Relaxed structures from a DFT study of Pt on Ru's site at the antiphase boundary on (112) in RuAl (Pm-3m)

They can include metastable forms and reference structures, such as a clean host or a free molecule. Learned potentials proposed many of the starting structures, and made any amorphous part.

A guest at one site (Al80PtRu79), relaxed in r2SCAN:
160
Lattice="8.4377 0 0 0 10.334 0 0 -1.3438 24.4593" pbc="T T T"
Al 2.109 1.1 0.575
Al 6.328 1.1 0.575
Ru 2.11 3.683 0.576
Ru 6.328 3.683 0.576
Al 2.109 6.267 0.573
Al 6.328 6.267 0.573
Ru 2.109 8.851 0.576
Ru 6.328 8.851 0.576
Ru 0 1.96 1.792
Ru 4.219 1.959 1.792
Al 0 4.544 1.787
Al 4.219 4.543 1.789
Ru 0 7.128 1.789
Ru 4.219 7.127 1.791
Al 0 9.711 1.789
Al 4.219 9.71 1.789
Ru 2.11 0.234 3.01
Ru 6.328 0.234 3.01
Al 2.11 2.818 3.009
Al 6.328 2.818 3.009
Ru 2.11 5.402 3.007
Ru 6.327 5.402 3.007
Al 2.109 7.985 3.009
Al 6.328 7.985 3.009
Al 0 1.099 4.225
Al 4.219 1.098 4.225
Ru 0 3.682 4.22
Ru 4.219 3.68 4.224
Al 0 6.269 4.217
Al 4.219 6.265 4.224
Ru 0 8.848 4.224
Ru 4.219 8.847 4.225
Ru 2.11 1.964 5.442
Ru 6.327 1.964 5.442
Al 2.11 4.548 5.442
Al 6.327 4.548 5.442
Ru 2.109 7.131 5.443
Ru 6.328 7.131 5.443
Al 2.108 9.714 5.446
Al 6.329 9.714 5.446
Ru 0 5.421 6.641
Ru 0 0.243 6.652
Ru 4.219 0.243 6.655
Al 0 2.828 6.656
Al 4.219 2.82 6.668
Ru 4.219 5.414 6.651
Al 0 7.992 6.671
Al 4.219 7.989 6.672
Al 2.115 1.08 7.89
Al 6.322 1.08 7.89
Ru 2.112 3.679 7.869
Ru 6.326 3.679 7.869
Al 2.11 6.25 7.894
Al 6.328 6.25 7.894
Ru 2.109 8.844 7.875
Ru 6.328 8.844 7.875
Al 4.219 4.542 9.05
Al 0 4.555 9.006
Ru 0 1.93 9.085
Ru 4.219 1.952 9.123
Ru 0 7.115 9.132
Ru 4.219 7.121 9.126
Al 0 9.702 9.055
Al 4.219 9.708 9.055
Al 2.102 2.725 10.242
Al 6.336 2.725 10.242
Al 2.112 7.904 10.253
Al 6.326 7.904 10.253
Ru 2.108 0.157 10.451
Ru 6.33 0.157 10.451
Ru 2.128 5.32 10.452
Ru 6.31 5.32 10.452
Pt 0 3.678 11.42
Al 0 1.068 11.451
Al 4.219 1.068 11.451
Ru 4.219 3.639 11.534
Al 0 6.248 11.466
Al 4.219 6.237 11.456
Ru 0 8.834 11.556
Ru 4.219 8.834 11.556
Ru 2.107 9.239 12.84
Ru 6.331 9.239 12.84
Al 2.118 1.504 12.943
Al 6.32 1.504 12.943
Ru 2.153 4.106 12.875
Ru 6.285 4.106 12.875
Al 2.112 6.669 12.953
Al 6.325 6.669 12.953
Ru 0 2.433 13.908
Ru 0 7.586 13.946
Ru 4.219 2.427 13.953
Ru 4.219 7.6 13.951
Al 0 -0.157 14.141
Al 4.219 -0.152 14.143
Al 0 5.005 14.146
Al 4.219 5.015 14.156
Ru 2.108 0.628 15.267
Ru 6.33 0.628 15.267
Al 2.108 3.209 15.341
Al 6.33 3.209 15.341
Ru 2.113 5.804 15.289
Ru 6.325 5.804 15.289
Al 2.106 8.377 15.341
Al 6.332 8.377 15.341
Al 0 1.507 16.481
Al 4.219 1.499 16.498
Ru 0 4.072 16.524
Ru 4.219 4.072 16.532
Al 0 6.668 16.5
Al 4.219 6.67 16.505
Ru 0 9.243 16.523
Ru 4.219 9.24 16.519
Al 2.111 -0.237 17.723
Al 6.327 -0.237 17.723
Ru 2.108 2.338 17.736
Ru 6.329 2.338 17.736
Al 2.108 4.929 17.729
Al 6.33 4.929 17.729
Ru 2.109 7.508 17.741
Ru 6.329 7.508 17.741
Ru 0 0.623 18.943
Ru 4.219 0.621 18.949
Al 0 3.204 18.948
Ru 0 5.789 18.949
Ru 4.219 5.788 18.95
Al 0 8.373 18.949
Al 4.219 8.373 18.948
Al 4.219 3.202 18.952
Ru 2.109 -1.095 20.167
Ru 6.328 -1.095 20.167
Al 2.109 1.486 20.168
Al 6.329 1.486 20.168
Ru 2.11 4.07 20.169
Ru 6.328 4.07 20.169
Al 2.109 6.653 20.168
Al 6.329 6.653 20.168
Al 0 -0.232 21.38
Al 4.219 -0.234 21.382
Ru 4.219 2.348 21.384
Ru 0 2.35 21.383
Al 0 4.933 21.383
Al 4.219 4.933 21.383
Ru 0 7.518 21.381
Ru 4.219 7.517 21.382
Ru 2.109 0.624 22.6
Ru 6.329 0.624 22.6
Al 2.11 3.208 22.603
Al 6.328 3.208 22.603
Ru 2.11 5.792 22.599
Ru 6.328 5.792 22.599
Al 2.109 8.375 22.602
Al 6.328 8.375 22.602
Ru 0 -1.098 23.815
Ru 4.219 -1.099 23.816
Al 0 1.485 23.818
Al 4.219 1.484 23.818
Ru 0 4.068 23.815
Ru 4.219 4.068 23.816
Al 0 6.652 23.816
Al 4.219 6.651 23.817

A guest at one site (Al80PtRu79), relaxed in r2SCAN:
160
Lattice="8.4377 0 0 0 10.334 0 0 -1.3438 24.4593" pbc="T T T"
Al 2.109 1.1 0.574
Al 6.328 1.101 0.572
Ru 2.109 3.685 0.572
Ru 6.328 3.685 0.576
Al 2.109 6.268 0.574
Al 6.328 6.267 0.575
Ru 2.109 8.851 0.576
Ru 6.328 8.85 0.576
Ru 4.22 1.965 1.79
Ru 8.437 1.965 1.79
Al 0 4.549 1.789
Al 4.218 4.549 1.789
Ru -0.001 7.131 1.793
Ru 4.219 7.131 1.793
Al 0.001 9.715 1.789
Al 4.218 9.715 1.789
Ru 2.109 0.243 3.009
Ru 6.328 0.243 3.006
Al 2.109 2.829 3.001
Al 6.328 2.826 3.011
Ru 2.109 5.412 3.01
Ru 6.328 5.409 3.012
Al 2.109 7.993 3.011
Al 6.328 7.993 3.011
Al 4.221 1.11 4.222
Al 8.436 1.11 4.222
Ru 0 3.692 4.224
Ru 4.219 3.692 4.224
Al 0.001 6.278 4.228
Al 4.218 6.278 4.228
Ru 0 8.859 4.224
Ru 4.219 8.859 4.224
Ru 2.109 1.987 5.426
Ru 6.328 1.978 5.444
Al 2.109 4.569 5.443
Ru 2.109 7.148 5.446
Ru 6.328 7.143 5.446
Al 2.109 9.732 5.449
Al 6.328 9.73 5.438
Al 6.328 4.56 5.453
Ru 4.221 0.265 6.653
Ru 8.436 0.265 6.653
Al 0 2.84 6.671
Al 4.219 2.84 6.671
Ru 4.22 5.428 6.659
Ru 8.436 5.428 6.659
Al 0.009 8.005 6.667
Al 4.21 8.005 6.667
Al 2.109 1.123 7.842
Al 6.328 1.097 7.898
Ru 2.109 3.703 7.868
Ru 6.328 3.686 7.884
Al 2.109 6.276 7.896
Al 6.328 6.258 7.901
Ru 6.328 8.85 7.855
Ru 2.109 8.876 7.889
Al 4.264 9.716 9.028
Al 8.393 9.716 9.028
Ru 0.012 1.966 9.134
Ru 4.207 1.966 9.134
Al 4.221 4.565 9.059
Al 8.436 4.565 9.059
Ru 4.22 7.145 9.127
Ru 8.437 7.145 9.127
Al 2.109 2.831 10.24
Al 6.328 2.755 10.256
Al 2.109 7.909 10.259
Al 6.328 7.926 10.256
Pt 2.109 0.22 10.404
Ru 6.328 0.177 10.463
Ru 6.328 5.343 10.469
Ru 2.109 5.362 10.46
Al 4.239 1.133 11.473
Al 8.417 1.133 11.473
Al 0 6.291 11.454
Al 4.219 6.291 11.454
Ru 0.009 8.89 11.544
Ru 4.21 8.89 11.544
Ru 0.001 3.702 11.555
Ru 4.218 3.702 11.555
Ru 2.109 4.048 12.841
Ru 6.328 4.043 12.843
Ru 2.109 9.228 12.848
Ru 6.328 9.203 12.836
Al 2.109 6.63 12.942
Al 6.328 6.622 12.946
Al 2.109 1.477 12.991
Al 6.328 1.459 12.961
Ru 0.001 2.401 13.935
Ru 4.218 2.401 13.935
Ru 0.001 7.574 13.923
Ru 4.218 7.574 13.923
Al 0.001 -0.176 14.141
Al 4.218 -0.176 14.141
Al -0.001 4.991 14.137
Al 4.219 4.991 14.137
Ru 2.109 0.605 15.288
Ru 6.328 0.598 15.272
Al 2.109 3.185 15.341
Al 6.328 3.179 15.339
Ru 2.109 5.772 15.265
Ru 6.328 5.769 15.267
Al 6.328 8.344 15.334
Al 2.109 8.352 15.328
Al 4.221 1.479 16.498
Al 8.435 1.479 16.498
Ru 0 4.051 16.517
Ru 4.219 4.051 16.517
Al 0 6.646 16.491
Al 4.219 6.646 16.491
Ru 4.22 9.215 16.519
Ru 8.437 9.215 16.519
Al 2.109 -0.262 17.728
Al 6.328 -0.261 17.724
Ru 2.109 2.319 17.738
Ru 6.328 2.318 17.737
Al 2.109 4.908 17.722
Al 6.328 4.907 17.722
Ru 2.109 7.485 17.731
Ru 6.328 7.483 17.735
Ru -0.001 0.603 18.946
Ru 4.219 0.603 18.946
Al 0 3.187 18.945
Al 4.219 3.187 18.945
Ru 0 5.771 18.945
Ru 4.219 5.771 18.945
Al 0.001 8.353 18.946
Al 4.218 8.353 18.946
Al 2.109 1.472 20.166
Al 6.328 1.472 20.166
Ru 2.109 4.059 20.165
Ru 6.328 4.058 20.165
Al 2.109 6.64 20.163
Al 6.328 6.639 20.166
Ru 2.109 9.223 20.168
Ru 6.328 9.224 20.166
Al 0 -0.244 21.381
Al 4.219 -0.244 21.381
Ru 0 2.34 21.38
Ru 4.219 2.34 21.38
Al 0 4.923 21.38
Al 4.219 4.923 21.38
Ru 0 7.506 21.381
Ru 4.219 7.506 21.381
Ru 2.109 0.617 22.598
Ru 6.328 0.618 22.598
Al 2.109 3.201 22.599
Al 6.328 3.201 22.601
Ru 2.109 5.784 22.598
Ru 6.328 5.784 22.599
Al 2.109 8.367 22.603
Al 6.328 8.368 22.602
Ru 0 -1.102 23.815
Ru 4.219 -1.102 23.815
Al -0.001 1.482 23.815
Al 4.22 1.482 23.815
Ru 0 4.065 23.814
Ru 4.219 4.065 23.814
Al 0 6.648 23.817
Al 4.218 6.648 23.817

A guest at one site (Al80PtRu79), relaxed in r2SCAN:
160
Lattice="8.4377 0 0 0 10.334 0 0 -1.3438 24.4593" pbc="T T T"
Al 2.109 1.099 0.572
Al 6.329 1.099 0.572
Ru 2.11 3.684 0.574
Ru 6.327 3.684 0.574
Al 2.109 6.267 0.574
Al 6.329 6.267 0.574
Ru 2.11 8.849 0.576
Ru 6.328 8.849 0.576
Ru 0 1.962 1.792
Ru 4.219 1.962 1.788
Al 0 4.549 1.779
Al 4.219 4.545 1.789
Ru 0 7.131 1.793
Ru 4.219 7.127 1.796
Al 0 9.712 1.79
Al 4.219 9.712 1.789
Ru 2.109 0.239 3.007
Ru 6.328 0.239 3.007
Al 2.112 2.822 3.006
Al 6.326 2.822 3.006
Ru 2.11 5.406 3.01
Ru 6.328 5.406 3.01
Al 2.108 7.989 3.013
Al 6.33 7.989 3.013
Al 0 1.107 4.229
Al 4.219 1.105 4.217
Ru 0 3.696 4.204
Ru 4.219 3.686 4.224
Al 0 6.278 4.228
Al 4.219 6.267 4.236
Ru 0 8.858 4.227
Ru 4.219 8.852 4.225
Ru 2.113 1.971 5.439
Ru 6.325 1.971 5.439
Ru 2.111 7.135 5.447
Ru 6.327 7.135 5.447
Al 2.1 9.72 5.444
Al 6.338 9.72 5.444
Al 2.11 4.553 5.452
Al 6.328 4.553 5.452
Ru 4.219 0.239 6.635
Al 0 2.851 6.608
Ru 0 0.269 6.672
Al 4.219 2.827 6.672
Ru 0 5.422 6.658
Ru 4.219 5.404 6.668
Al 0 8.002 6.669
Al 4.219 7.984 6.67
Al 2.153 1.074 7.862
Al 6.285 1.074 7.862
Ru 2.089 3.668 7.89
Ru 6.349 3.668 7.89
Al 2.112 6.252 7.897
Al 6.326 6.252 7.897
Ru 2.11 8.853 7.876
Ru 6.328 8.853 7.876
Al 0 9.668 9.049
Al 4.219 9.718 9.045
Pt 0 1.947 9.11
Ru 4.219 1.958 9.124
Al 4.219 4.549 9.059
Al 0 4.597 9.059
Ru 0 7.128 9.13
Ru 4.219 7.13 9.127
Al 2.145 2.763 10.278
Al 6.293 2.763 10.278
Al 2.114 7.919 10.253
Al 6.323 7.919 10.253
Ru 2.094 0.188 10.44
Ru 6.344 0.188 10.44
Ru 2.108 5.334 10.462
Ru 6.33 5.334 10.462
Al 0 1.06 11.514
Al 4.219 1.11 11.453
Ru 0 3.656 11.533
Al 0 6.248 11.461
Al 4.219 6.286 11.453
Ru 0 8.839 11.55
Ru 4.219 8.886 11.544
Ru 4.219 3.707 11.568
Ru 2.102 4.074 12.846
Ru 6.336 4.074 12.846
Ru 2.107 9.243 12.832
Ru 6.331 9.243 12.832
Al 2.114 1.498 12.949
Al 6.324 1.498 12.949
Al 2.109 6.661 12.939
Al 6.329 6.661 12.939
Ru 0 2.413 13.942
Ru 4.219 2.423 13.939
Ru 0 7.582 13.934
Ru 4.219 7.593 13.925
Al 4.219 -0.159 14.139
Al 0 4.999 14.145
Al 4.219 5.01 14.141
Al 0 -0.17 14.153
Ru 2.111 0.619 15.27
Ru 6.327 0.619 15.27
Al 2.108 3.197 15.34
Al 6.329 3.197 15.34
Ru 2.109 5.786 15.265
Ru 6.328 5.786 15.265
Al 2.109 8.365 15.331
Al 6.328 8.365 15.331
Al 0 1.489 16.497
Al 4.219 1.49 16.498
Ru 0 4.062 16.52
Ru 4.219 4.062 16.517
Al 0 6.657 16.495
Al 4.219 6.658 16.492
Ru 0 9.227 16.521
Ru 4.219 9.228 16.516
Al 2.11 -0.248 17.721
Al 6.327 -0.248 17.721
Ru 2.11 2.33 17.737
Ru 6.328 2.33 17.737
Al 2.11 4.92 17.72
Al 6.328 4.92 17.72
Ru 2.11 7.496 17.733
Ru 6.328 7.496 17.733
Ru 0 0.612 18.946
Ru 4.219 0.613 18.947
Al 0 3.195 18.946
Al 4.219 3.196 18.945
Ru 0 5.78 18.945
Ru 4.219 5.78 18.945
Al 0 8.362 18.946
Al 4.219 8.362 18.944
Ru 2.11 -1.102 20.165
Ru 6.328 -1.102 20.165
Al 2.109 1.48 20.166
Al 6.329 1.48 20.166
Ru 2.11 4.066 20.165
Ru 6.328 4.066 20.165
Al 2.11 6.647 20.164
Al 6.328 6.647 20.164
Al 0 -0.239 21.381
Al 4.219 -0.238 21.381
Ru 0 2.345 21.381
Ru 4.219 2.345 21.38
Al 0 4.929 21.379
Al 4.219 4.929 21.38
Ru 0 7.512 21.381
Ru 4.219 7.512 21.381
Ru 2.109 0.621 22.598
Ru 6.329 0.621 22.598
Al 2.11 3.205 22.6
Al 6.328 3.205 22.6
Ru 2.109 5.788 22.598
Ru 6.328 5.788 22.598
Al 2.109 8.371 22.601
Al 6.328 8.371 22.601
Ru 0 -1.102 23.815
Ru 4.219 -1.102 23.814
Al 0 1.482 23.816
Al 4.219 1.483 23.814
Ru 0 4.066 23.812
Ru 4.219 4.066 23.815
Al 0 6.65 23.816
Al 4.219 6.649 23.817

A guest at one site (Al80PtRu79), relaxed in r2SCAN:
160
Lattice="8.4377 0 0 0 10.334 0 0 -1.3438 24.4593" pbc="T T T"
Al 2.146 1.084 0.553
Al 6.292 1.084 0.553
Ru 2.096 3.673 0.583
Ru 6.342 3.673 0.583
Al 2.112 6.26 0.572
Al 6.326 6.26 0.572
Ru 2.112 8.847 0.575
Ru 6.326 8.847 0.575
Pt 0 1.963 1.791
Ru 4.219 1.963 1.793
Al 4.219 4.542 1.787
Al 0 4.586 1.79
Ru 0 7.13 1.793
Ru 4.219 7.13 1.792
Al 0 9.675 1.79
Al 4.219 9.718 1.792
Ru 2.097 0.251 3.004
Ru 6.341 0.251 3.004
Al 2.146 2.839 3.033
Al 6.292 2.839 3.033
Ru 2.112 5.412 3.011
Ru 6.325 5.412 3.011
Al 2.112 7.998 3.013
Al 6.326 7.998 3.013
Al 4.219 1.108 4.223
Ru 0 3.678 4.213
Ru 4.219 3.702 4.243
Al 0 6.268 4.228
Al 4.219 6.285 4.228
Ru 0 8.851 4.229
Ru 4.219 8.863 4.224
Al 0 1.091 4.271
Ru 2.112 1.973 5.45
Ru 6.326 1.973 5.45
Al 2.1 4.558 5.447
Al 6.337 4.558 5.447
Ru 2.111 7.142 5.448
Ru 6.327 7.142 5.448
Al 2.11 9.727 5.442
Al 6.328 9.727 5.442
Ru 0 0.251 6.673
Ru 4.219 0.257 6.659
Al 0 2.835 6.667
Al 4.219 2.834 6.677
Ru 0 5.423 6.658
Ru 4.219 5.425 6.657
Al 0 7.998 6.672
Al 4.219 8.004 6.667
Al 2.111 1.1 7.9
Al 6.326 1.1 7.9
Ru 2.11 3.695 7.876
Ru 6.328 3.695 7.876
Al 2.109 6.266 7.898
Al 6.329 6.266 7.898
Ru 2.11 8.863 7.873
Ru 6.328 8.863 7.873
Ru 0 1.971 9.125
Ru 4.219 1.972 9.129
Al 0 4.56 9.058
Al 4.219 4.561 9.058
Ru 0 7.136 9.124
Ru 4.219 7.138 9.124
Al 0 9.724 9.066
Al 4.219 9.728 9.058
Al 2.109 2.753 10.253
Al 6.329 2.753 10.253
Al 2.109 7.919 10.251
Al 6.329 7.919 10.251
Ru 2.11 0.171 10.459
Ru 6.328 0.171 10.459
Ru 2.11 5.339 10.458
Ru 6.328 5.339 10.458
Al 0 1.104 11.452
Al 4.219 1.103 11.454
Al 0 6.271 11.451
Al 4.219 6.27 11.451
Ru 0 3.692 11.554
Ru 4.219 3.692 11.554
Ru 0 8.858 11.556
Ru 4.219 8.857 11.554
Ru 2.11 4.061 12.838
Ru 6.328 4.061 12.838
Ru 2.11 9.228 12.838
Ru 6.328 9.228 12.838
Al 2.109 1.482 12.94
Al 6.329 1.482 12.94
Al 2.109 6.649 12.94
Al 6.328 6.649 12.94
Ru 0 2.414 13.934
Ru 4.219 2.414 13.933
Ru 0 7.58 13.935
Ru 4.219 7.581 13.934
Al 0 -0.168 14.139
Al 4.219 -0.167 14.14
Al 0 5 14.138
Al 4.219 5 14.14
Ru 2.109 0.613 15.266
Ru 6.328 0.613 15.266
Al 2.11 3.191 15.333
Al 6.328 3.191 15.333
Ru 2.109 5.78 15.266
Ru 6.328 5.78 15.266
Al 2.109 8.358 15.334
Al 6.328 8.358 15.334
Al 0 1.484 16.494
Al 4.219 1.485 16.491
Ru 0 4.056 16.514
Ru 4.219 4.056 16.517
Al 0 6.652 16.493
Al 4.219 6.651 16.493
Ru 0 9.222 16.517
Ru 4.219 9.222 16.517
Al 2.109 -0.253 17.719
Al 6.329 -0.253 17.719
Ru 2.11 2.325 17.733
Ru 6.328 2.325 17.733
Al 2.109 4.914 17.719
Al 6.328 4.914 17.719
Ru 2.11 7.491 17.734
Ru 6.328 7.491 17.734
Ru 0 0.608 18.945
Ru 4.219 0.609 18.942
Al 0 3.194 18.936
Al 4.219 3.191 18.943
Ru 0 5.777 18.944
Ru 4.219 5.775 18.946
Al 0 8.358 18.943
Al 4.219 8.359 18.943
Ru 2.109 -1.105 20.162
Ru 6.328 -1.105 20.162
Al 2.111 1.475 20.162
Al 6.327 1.475 20.162
Ru 2.11 4.061 20.165
Ru 6.328 4.061 20.165
Al 2.108 6.643 20.164
Al 6.329 6.643 20.164
Al 0 -0.239 21.384
Al 4.219 -0.239 21.374
Ru 4.219 2.344 21.379
Ru 0 2.35 21.364
Al 0 4.931 21.378
Al 4.219 4.926 21.384
Ru 0 7.512 21.379
Ru 4.219 7.51 21.379
Ru 2.112 0.62 22.594
Ru 6.326 0.62 22.594
Al 2.109 3.202 22.606
Al 6.328 3.202 22.606
Ru 2.111 5.785 22.596
Ru 6.327 5.785 22.596
Al 2.101 8.369 22.6
Al 6.337 8.369 22.6
Ru 0 -1.091 23.828
Ru 4.219 -1.115 23.798
Al 0 1.498 23.771
Al 4.219 1.481 23.821
Ru 0 4.069 23.812
Ru 4.219 4.058 23.817
Al 4.219 6.639 23.815
Al 0 6.655 23.815

A guest at one site (Al80PtRu79), relaxed in r2SCAN:
160
Lattice="8.4377 0 0 0 10.334 0 0 -1.3438 24.4593" pbc="T T T"
Al 2.109 1.061 0.575
Al 6.328 1.105 0.577
Pt 2.109 3.685 0.575
Ru 6.328 3.684 0.576
Al 2.109 6.308 0.574
Al 6.328 6.263 0.571
Ru 2.109 8.851 0.576
Ru 6.328 8.851 0.576
Ru 0.013 1.974 1.786
Ru 4.205 1.974 1.786
Al 4.255 4.563 1.812
Al 8.401 4.563 1.812
Ru 4.222 7.135 1.794
Ru 8.435 7.135 1.794
Al 4.221 9.721 1.792
Al 8.436 9.721 1.792
Ru 2.109 0.237 3.014
Ru 6.328 0.248 3.008
Al 6.328 2.825 3.007
Ru 2.109 5.397 2.997
Ru 6.328 5.421 3.027
Al 2.109 7.985 3.013
Al 6.328 8.002 3.013
Al 2.109 2.808 3.056
Al 0 1.108 4.222
Al 4.219 1.108 4.222
Ru 4.221 3.687 4.23
Ru 8.435 3.687 4.23
Al 0.009 6.274 4.227
Al 4.21 6.274 4.227
Ru 4.22 8.856 4.228
Ru 8.437 8.856 4.228
Ru 6.328 1.973 5.448
Al 2.109 4.556 5.443
Ru 2.109 7.139 5.447
Ru 6.328 7.141 5.447
Al 2.109 9.72 5.448
Al 6.328 9.726 5.442
Ru 2.109 1.966 5.464
Al 6.328 4.557 5.452
Ru -0.001 0.26 6.657
Ru 4.22 0.26 6.657
Al 4.221 2.838 6.674
Al 8.436 2.838 6.674
Ru 0 5.426 6.659
Ru 4.219 5.426 6.659
Al 0.001 8.003 6.671
Al 4.218 8.003 6.671
Al 2.109 1.096 7.906
Al 6.328 1.1 7.9
Ru 2.109 3.695 7.874
Ru 6.328 3.695 7.877
Al 2.109 6.267 7.898
Al 6.328 6.266 7.899
Ru 2.109 8.861 7.874
Ru 6.328 8.863 7.872
Ru 0 1.971 9.126
Ru 4.219 1.971 9.126
Al 0 4.561 9.058
Al 4.218 4.561 9.058
Ru 0 7.139 9.125
Ru 4.219 7.139 9.125
Al 0 9.728 9.057
Al 4.219 9.728 9.057
Al 2.109 2.753 10.252
Al 6.328 2.752 10.253
Al 2.109 7.919 10.252
Al 6.328 7.92 10.251
Ru 2.109 0.171 10.459
Ru 6.328 0.171 10.458
Ru 2.109 5.339 10.458
Ru 6.328 5.338 10.457
Al 0 1.103 11.453
Al 4.219 1.103 11.453
Al 0 6.27 11.451
Al 4.219 6.27 11.451
Ru 0 3.692 11.554
Ru 4.219 3.692 11.554
Ru 0 8.859 11.554
Ru 4.219 8.859 11.554
Ru 2.109 4.06 12.838
Ru 6.328 4.061 12.837
Ru 2.109 9.227 12.838
Ru 6.328 9.227 12.837
Al 2.109 1.481 12.94
Al 6.328 1.481 12.94
Al 2.109 6.648 12.938
Al 6.328 6.648 12.939
Ru 0 2.413 13.933
Ru 4.219 2.413 13.933
Ru 0 7.58 13.933
Ru 4.219 7.58 13.933
Al 0 -0.168 14.139
Al 4.219 -0.168 14.139
Al 0 4.999 14.138
Al 4.219 4.999 14.138
Ru 2.109 0.612 15.266
Ru 6.328 0.612 15.266
Al 2.109 3.19 15.334
Al 6.328 3.19 15.332
Ru 2.109 5.781 15.264
Ru 6.328 5.78 15.266
Al 2.109 8.358 15.333
Al 6.328 8.357 15.334
Al 0 1.485 16.492
Al 4.219 1.485 16.492
Ru 0 4.056 16.515
Ru 4.219 4.056 16.515
Al 0 6.652 16.493
Al 4.219 6.652 16.493
Ru -0.001 9.222 16.516
Ru 4.219 9.222 16.516
Al 2.109 -0.254 17.719
Al 6.328 -0.253 17.719
Ru 2.109 2.324 17.734
Ru 6.328 2.325 17.732
Al 2.109 4.916 17.711
Al 6.328 4.914 17.718
Ru 2.109 7.492 17.734
Ru 6.328 7.491 17.735
Ru 0 0.609 18.942
Ru 4.219 0.609 18.942
Al 4.22 3.191 18.942
Al 8.436 3.191 18.942
Ru -0.001 5.775 18.945
Ru 4.22 5.775 18.945
Al 0.001 8.359 18.944
Al 4.218 8.359 18.944
Ru 2.109 4.07 20.148
Ru 2.109 -1.102 20.164
Ru 6.328 -1.104 20.163
Al 2.109 1.479 20.169
Al 6.328 1.478 20.158
Ru 6.328 4.063 20.163
Al 2.109 6.649 20.163
Al 6.328 6.643 20.169
Al 0.009 -0.241 21.379
Al 4.21 -0.241 21.379
Ru 4.222 2.343 21.376
Ru 8.435 2.343 21.376
Al 0 4.925 21.385
Al 4.219 4.925 21.385
Ru 4.22 7.508 21.379
Ru 8.437 7.508 21.379
Ru 2.109 0.631 22.611
Ru 6.328 0.607 22.582
Al 2.109 3.219 22.554
Al 6.328 3.202 22.605
Ru 2.109 5.791 22.595
Ru 6.328 5.779 22.6
Al 2.109 8.376 22.599
Al 6.328 8.359 22.599
Ru 4.221 -1.106 23.814
Ru 8.435 -1.106 23.814
Al 4.255 1.466 23.795
Al 8.401 1.466 23.795
Ru 0.014 4.054 23.822
Ru 4.205 4.054 23.822
Al 4.221 6.642 23.814
Al 8.436 6.642 23.814
